Relaxed crystal structures

Tl2Zn3S4 (Ibam), relaxed in r2SCAN:
{"group": "Ibam", "cell": {"a": 5.708, "b": 10.88, "c": 13.322}, "sites": [["Tl", "8j", 0.2323, 0.3763, 0], ["Zn", "4a", 0, 0, 0.25], ["Zn", "8g", 0, 0.2778, 0.25], ["S", "16k", 0.2215, 0.1327, 0.148]]}

Tl2Zn3Te4 (P-3m1), relaxed in r2SCAN:
{"group": "P-3m1", "cell": {"a": 8.856, "c": 8.237}, "sites": [["Tl", "1a", 0, 0, 0], ["Tl", "3e", 0.5, 0, 0], ["Zn", "6i", 0.1658, 0.8342, 0.6238], ["Te", "6i", 0.1708, 0.8292, 0.2921], ["Te", "2d", "1/3", "2/3", 0.7263]]}

Tl2Zn3Se4 (P2/c), relaxed in r2SCAN:
{"group": "P2/c", "cell": {"a": 7.455, "b": 5.894, "c": 11.35, "beta": 112.19}, "sites": [["Tl", "2c", 0, 0.5, 0], ["Tl", "2e", 0, -0.0156, 0.25], ["Zn", "2f", 0.5, 0.2495, 0.25], ["Zn", "4g", 0.5003, 0.2503, 0.523], ["Se", "4g", 0.2886, 0.4757, 0.328], ["Se", "4g", 0.711, 0.0226, 0.4326]]}

Tl2Zn3Se4 (Pmc21), relaxed in r2SCAN:
{"group": "Pmc2_1", "cell": {"a": 8.255, "b": 10.888, "c": 10.096}, "sites": [["Tl", "2a", 0, 0.0489, 0.245], ["Tl", "2b", 0.5, 0.0831, 0.2826], ["Tl", "4c", 0.258, 0.4254, 0.7608], ["Zn", "2a", 0, 0.3604, 0.0657], ["Zn", "2b", 0.5, 0.8301, 0.1177], ["Zn", "4c", 0.2521, 0.1393, 0.9792], ["Zn", "4c", 0.235, 0.7093, 0.9146], ["Se", "2a", 0, 0.413, 0.4967], ["Se", "2b", 0.5, 0.3742, 0.5017], ["Se", "2a", 0, 0.7845, 0.3718], ["Se", "2b", 0.5, 0.7976, 0.3602], ["Se", "4c", 0.2437, 0.0827, 0.5349], ["Se", "4c", 0.2516, 0.706, 0.6701]]}

Tl2Zn3Te4 (C2/c), relaxed in r2SCAN:
{"group": "C2/c", "cell": {"a": 12.688, "b": 7.043, "c": 13.213, "beta": 116.44}, "sites": [["Tl", "8f", 0.126, 0.1596, 0.0283], ["Zn", "4e", 0, 0.6133, 0.25], ["Zn", "8f", 0.2333, 0.1647, 0.3641], ["Te", "8f", 0.0891, 0.3619, 0.4192], ["Te", "8f", 0.1581, 0.1504, 0.7397]]}

Tl4HgZn5Te8 (C2), relaxed in r2SCAN:
{"group": "C2", "cell": {"a": 12.781, "b": 7.134, "c": 13.263, "beta": 116.19}, "sites": [["Tl", "4c", 0.1305, 0.1596, 0.7779], ["Tl", "4c", 0.877, 0.8323, 0.7199], ["Hg", "2a", 0, 0.6101, 0], ["Zn", "2b", 0, 0.3759, 0.5], ["Zn", "4c", 0.2357, 0.1618, 0.1194], ["Zn", "4c", 0.7691, 0.8253, 0.3892], ["Te", "4c", 0.0908, 0.3413, 0.1776], ["Te", "4c", 0.9125, 0.6304, 0.3334], ["Te", "4c", 0.1589, 0.142, 0.4914], ["Te", "4c", 0.8335, 0.86, 0.0117]]}

Tl4CdZn5Te8 (C2), relaxed in r2SCAN:
{"group": "C2", "cell": {"a": 12.784, "b": 7.126, "c": 13.266, "beta": 116.14}, "sites": [["Tl", "4c", 0.1298, 0.1596, 0.7785], ["Tl", "4c", 0.876, 0.8355, 0.7183], ["Cd", "2a", 0, 0.6094, 0], ["Zn", "2b", 0, 0.3777, 0.5], ["Zn", "4c", 0.2359, 0.1637, 0.1187], ["Zn", "4c", 0.7688, 0.8263, 0.3888], ["Te", "4c", 0.0915, 0.3444, 0.1775], ["Te", "4c", 0.9123, 0.6316, 0.3332], ["Te", "4c", 0.1592, 0.1435, 0.4919], ["Te", "4c", 0.8343, 0.8598, 0.0107]]}

Tl8Cd3Zn9Te16 (P2), relaxed in r2SCAN:
{"group": "P2", "cell": {"a": 12.813, "b": 7.143, "c": 13.407, "beta": 116.66}, "sites": [["Tl", "2e", 0.1261, 0.1596, 0.7806], ["Tl", "2e", 0.6232, 0.6585, 0.7807], ["Tl", "2e", 0.8697, 0.8382, 0.7196], ["Tl", "2e", 0.3741, 0.3335, 0.7171], ["Cd", "1a", 0, 0.6127, 0], ["Zn", "1c", 0.5, 0.1138, 0], ["Zn", "1b", 0, 0.3932, 0.5], ["Zn", "1d", 0.5, 0.8795, 0.5], ["Zn", "2e", 0.2419, 0.1628, 0.1165], ["Zn", "2e", 0.7277, 0.6638, 0.1115], ["Cd", "2e", 0.7752, 0.8331, 0.39], ["Zn", "2e", 0.2704, 0.3303, 0.3829], ["Te", "2e", 0.0958, 0.3423, 0.1723], ["Te", "2e", 0.5849, 0.8603, 0.1644], ["Te", "2e", 0.9178, 0.6234, 0.3232], ["Te", "2e", 0.4148, 0.1298, 0.3329], ["Te", "2e", 0.1546, 0.1631, 0.4831], ["Te", "2e", 0.6559, 0.6401, 0.4949], ["Te", "2e", 0.8315, 0.8558, 0.0095], ["Te", "2e", 0.3439, 0.349, 0.0102]]}

Tl8Cd3Zn9Te16 (P2), relaxed in r2SCAN:
{"group": "P2", "cell": {"a": 6.778, "b": 11.511, "c": 15.016, "beta": 81.39}, "sites": [["Tl", "2e", 0.2394, 0.368, 0.7543], ["Tl", "2e", 0.758, 0.6287, 0.7446], ["Tl", "2e", 0.2789, 0.8765, 0.7466], ["Tl", "2e", 0.7381, 0.1252, 0.7513], ["Zn", "1a", 0, 0.0026, 0], ["Zn", "1b", 0, 0.0022, 0.5], ["Zn", "1c", 0.5, 0.5077, 0], ["Zn", "1d", 0.5, 0.4921, 0.5], ["Cd", "1a", 0, 0.2937, 0], ["Zn", "1a", 0, 0.7305, 0], ["Cd", "1c", 0.5, 0.7856, 0], ["Zn", "1c", 0.5, 0.2258, 0], ["Zn", "1b", 0, 0.2673, 0.5], ["Cd", "1b", 0, 0.7064, 0.5], ["Zn", "1d", 0.5, 0.7774, 0.5], ["Zn", "1d", 0.5, 0.2263, 0.5], ["Te", "2e", 0.274, 0.1262, 0.8941], ["Te", "2e", 0.8272, 0.874, 0.8851], ["Te", "2e", 0.2911, 0.6251, 0.8931], ["Te", "2e", 0.7425, 0.3734, 0.8855], ["Te", "2e", 0.1983, 0.1289, 0.6074], ["Te", "2e", 0.7314, 0.8743, 0.6057], ["Te", "2e", 0.2596, 0.6265, 0.6137], ["Te", "2e", 0.7007, 0.3668, 0.6054]]}

Tl8Cd3Zn9Te16 (P1), relaxed in r2SCAN:
{"group": "P1", "cell": {"a": 12.778, "b": 7.138, "c": 13.471, "alpha": 89.81, "beta": 117.05, "gamma": 90.04}, "sites": [["Tl", "1a", 0.126, 0.16, 0.778], ["Tl", "1a", 0.8744, 0.1578, 0.2183], ["Tl", "1a", 0.6245, 0.658, 0.7804], ["Tl", "1a", 0.3781, 0.6613, 0.214], ["Tl", "1a", 0.8702, 0.838, 0.7204], ["Tl", "1a", 0.1302, 0.8392, 0.2769], ["Tl", "1a", 0.3764, 0.3334, 0.7143], ["Tl", "1a", 0.6259, 0.3341, 0.2821], ["Zn", "1a", -0.0038, 0.6103, -0.0037], ["Zn", "1a", 0.5034, 0.1123, -0.004], ["Zn", "1a", -0.0003, 0.3909, 0.4965], ["Zn", "1a", 0.5024, 0.8849, 0.5011], ["Cd", "1a", 0.2258, 0.1632, 0.1034], ["Zn", "1a", 0.7672, 0.1613, 0.8864], ["Zn", "1a", 0.7337, 0.663, 0.1104], ["Zn", "1a", 0.2684, 0.66, 0.8784], ["Cd", "1a", 0.7759, 0.8337, 0.3906], ["Cd", "1a", 0.2234, 0.8328, 0.604], ["Zn", "1a", 0.2689, 0.3368, 0.3788], ["Zn", "1a", 0.7346, 0.3355, 0.6202], ["Te", "1a", 0.0833, 0.373, 0.1696], ["Te", "1a", 0.9111, 0.3561, 0.8337], ["Te", "1a", 0.5885, 0.8605, 0.1608], ["Te", "1a", 0.4136, 0.8618, 0.8314], ["Te", "1a", 0.9184, 0.6269, 0.3231], ["Te", "1a", 0.0794, 0.6246, 0.6697], ["Te", "1a", 0.4153, 0.133, 0.3343], ["Te", "1a", 0.5918, 0.1306, 0.67], ["Te", "1a", 0.1555, 0.1664, 0.4796], ["Te", "1a", 0.8456, 0.1651, 0.517], ["Te", "1a", 0.6555, 0.6408, 0.4934], ["Te", "1a", 0.3458, 0.6426, 0.5036], ["Te", "1a", 0.8418, 0.8472, 0.0082], ["Te", "1a", 0.1558, 0.8284, 0.9798], ["Te", "1a", 0.3492, 0.3536, 0.0034], ["Te", "1a", 0.6616, 0.3471, 0.9884]]}
